Relaxed surfaces of CaNi2Si2 (I4/mmm)

Miller indices refer to the conventional cell with roughly a = 4.0 Å, c = 9.7 Å. A slab's termination, or an adsorbate's site, needn't be the most stable one. Unless it was free, the lattice is the bulk crystal's, which may come from another functional.

A (103) slab (6 Ca, 12 Ni and 12 Si atoms), relaxed in r2SCAN:
30
Lattice="3.9607 0 0 -1.9804 7.6535 0 0 0 28.7531" pbc="T T F"
Ni 1.981 1.505 7.824
Si 0 6.959 7.969
Ca 1.98 4.636 8.075
Si 0 2.316 8.397
Ni 0 0.035 8.741
Ni 0 6.085 10.034
Si 0 3.825 10.349
Ca 1.98 1.515 10.661
Si 1.981 6.828 10.881
Ni 1.98 4.568 11.241
Ni 0 3.028 12.512
Si 0 0.759 12.856
Ca 0 6.078 13.141
Si 1.98 3.745 13.386
Ni 1.98 1.488 13.758
Ni 1.981 7.604 14.995
Si 1.981 5.348 15.367
Ca 0 3.015 15.612
Si 1.981 0.68 15.898
Ni 0 6.065 16.241
Ni 1.981 4.525 17.512
Si 1.98 2.264 17.872
Ca 1.98 7.577 18.092
Si 0 5.268 18.404
Ni 0 3.008 18.719
Ni 1.98 1.404 20.012
Si 0 6.777 20.356
Ca 1.98 4.457 20.678
Si 0 2.134 20.784
Ni 1.98 7.587 20.929

A (001) slab (3 Ca, 6 Ni and 6 Si atoms), relaxed in r2SCAN with the first 5 atoms held:
15
Lattice="3.9607 0 0 0 3.9607 0 0 0 28.2306" pbc="T T F"
Ca 1.98 1.98 12.335
Si 0 0 13.599
Ni 1.98 0 14.747
Ni 0 1.98 14.747
Si 1.98 1.98 15.896
Ca 0 0 7.646
Si 1.98 1.98 8.76
Ni 1.98 0 9.931
Ni 0 1.98 9.931
Si 0 0 11.077
Ca 0 0 17.12
Si 1.98 1.98 18.421
Ni 1.98 0 19.543
Ni 0 1.98 19.543
Si 0 0 20.548

A (105) slab (12 Ca, 24 Ni and 24 Si atoms), relaxed in r2SCAN:
60
Lattice="3.9607 0 0 0 22.0296 0 0 0 25.4298" pbc="T T F"
Ca 0 0.088 7.647
Si 1.98 2.345 7.881
Si 0 13.321 7.941
Ni 0 15.484 8.208
Ni 1.98 4.523 8.253
Ni 0 2.885 8.813
Ni 1.98 13.844 8.82
Si 1.98 16.152 8.949
Si 0 5.189 8.989
Ca 1.98 7.525 9.236
Ca 0 18.475 9.203
Si 1.98 20.783 9.473
Ni 1.98 1.042 9.711
Si 0 9.835 9.704
Ni 0 12.084 9.755
Ni 0 21.261 10.539
Ni 1.98 10.357 10.58
Si 0 1.52 10.697
Si 1.98 12.603 10.74
Ca 1.98 3.895 11.002
Ca 0 14.932 11.02
Si 0 6.195 11.235
Si 1.98 17.217 11.204
Ni 1.98 19.491 11.393
Ni 0 8.447 11.482
Ni 1.98 6.733 12.26
Ni 0 17.719 12.26
Si 1.98 9.021 12.441
Si 0 20.003 12.431
Ca 1.98 0.299 12.677
Ca 0 11.382 12.752
Si 0 2.661 12.989
Si 1.98 13.708 12.999
Ni 0 4.948 13.17
Ni 1.98 15.992 13.17
Ni 1.98 3.235 13.947
Ni 0 14.22 14.037
Si 1.98 5.486 14.195
Si 0 16.494 14.225
Ca 0 7.786 14.428
Ca 1.98 18.779 14.41
Si 1.98 10.161 14.733
Si 0 21.108 14.689
Ni 0 1.325 14.849
Ni 1.98 12.45 14.891
Si 1.98 1.846 15.726
Ni 0 10.639 15.718
Ni 1.98 21.627 15.675
Si 0 12.928 15.957
Ca 0 4.156 16.194
Ca 1.98 15.236 16.226
Si 1.98 6.492 16.441
Si 0 17.559 16.481
Ni 1.98 8.796 16.617
Ni 0 19.867 16.61
Ni 0 7.159 17.177
Ni 1.98 18.227 17.222
Si 0 9.337 17.549
Si 1.98 20.39 17.489
Ca 1.98 11.593 17.782

A (102) slab (14 Ca, 28 Ni and 28 Si atoms), relaxed in r2SCAN:
70
Lattice="7.9214 0 0 0 12.4848 0 0 0 25.7348" pbc="T T F"
Ca 0.001 0.237 7.687
Ni 3.959 9.423 7.789
Ni 0 9.491 7.796
Si 2.003 10.387 8.198
Si 5.917 10.384 8.198
Si 3.96 7.317 8.4
Si 0 7.354 8.39
Ca 1.979 5.022 9.001
Ca 5.943 5.022 8.997
Ni 1.977 8.199 8.992
Ni 5.944 8.199 8.993
Ni 1.985 1.856 9.382
Ni 5.936 1.857 9.38
Si 0 2.775 9.721
Si 3.961 2.797 9.775
Si 2.014 12.168 9.862
Si 5.906 12.169 9.858
Ni 3.961 0.644 10.601
Ni 7.92 0.608 10.586
Ni 0.002 6.831 10.575
Ni 3.96 6.833 10.584
Ca 0 9.999 10.577
Ca 3.96 9.994 10.566
Si 1.98 7.737 11.255
Si 5.943 7.734 11.253
Si 0.002 4.685 11.356
Si 3.96 4.696 11.377
Ca 1.973 2.49 12.142
Ca 5.948 2.493 12.142
Ni 1.974 5.598 12.081
Ni 5.948 5.598 12.07
Ni 1.982 11.851 12.126
Ni 5.939 11.854 12.118
Si 3.963 0.243 12.861
Si 7.919 0.248 12.857
Si 1.983 9.684 12.878
Si 5.938 9.688 12.874
Ca 0.007 7.441 13.593
Ca 3.953 7.439 13.592
Ni 3.963 10.562 13.617
Ni 7.919 10.566 13.609
Ni 0.006 4.333 13.654
Ni 3.953 4.334 13.664
Si 1.978 5.246 14.379
Si 5.942 5.236 14.358
Si 0.001 2.195 14.48
Si 3.959 2.198 14.482
Ni 1.982 9.323 15.149
Ni 5.941 9.287 15.134
Ni 1.978 3.1 15.16
Ni 5.942 3.099 15.151
Ca 1.98 12.418 15.158
Ca 5.941 12.423 15.169
Si 3.996 10.248 15.876
Si 7.888 10.248 15.873
Si 5.941 7.135 15.96
Si 1.981 7.157 16.013
Ni 3.966 8.075 16.355
Ni 7.917 8.075 16.353
Ni 0.004 1.733 16.743
Ni 3.958 1.733 16.742
Ca 0.002 4.91 16.734
Ca 3.959 4.91 16.738
Si 1.981 2.577 17.344
Si 5.942 2.615 17.335
Si 3.985 12.032 17.537
Si 7.899 12.03 17.537
Ni 1.981 0.44 17.939
Ni 5.942 0.509 17.946
Ca 1.979 9.694 18.047
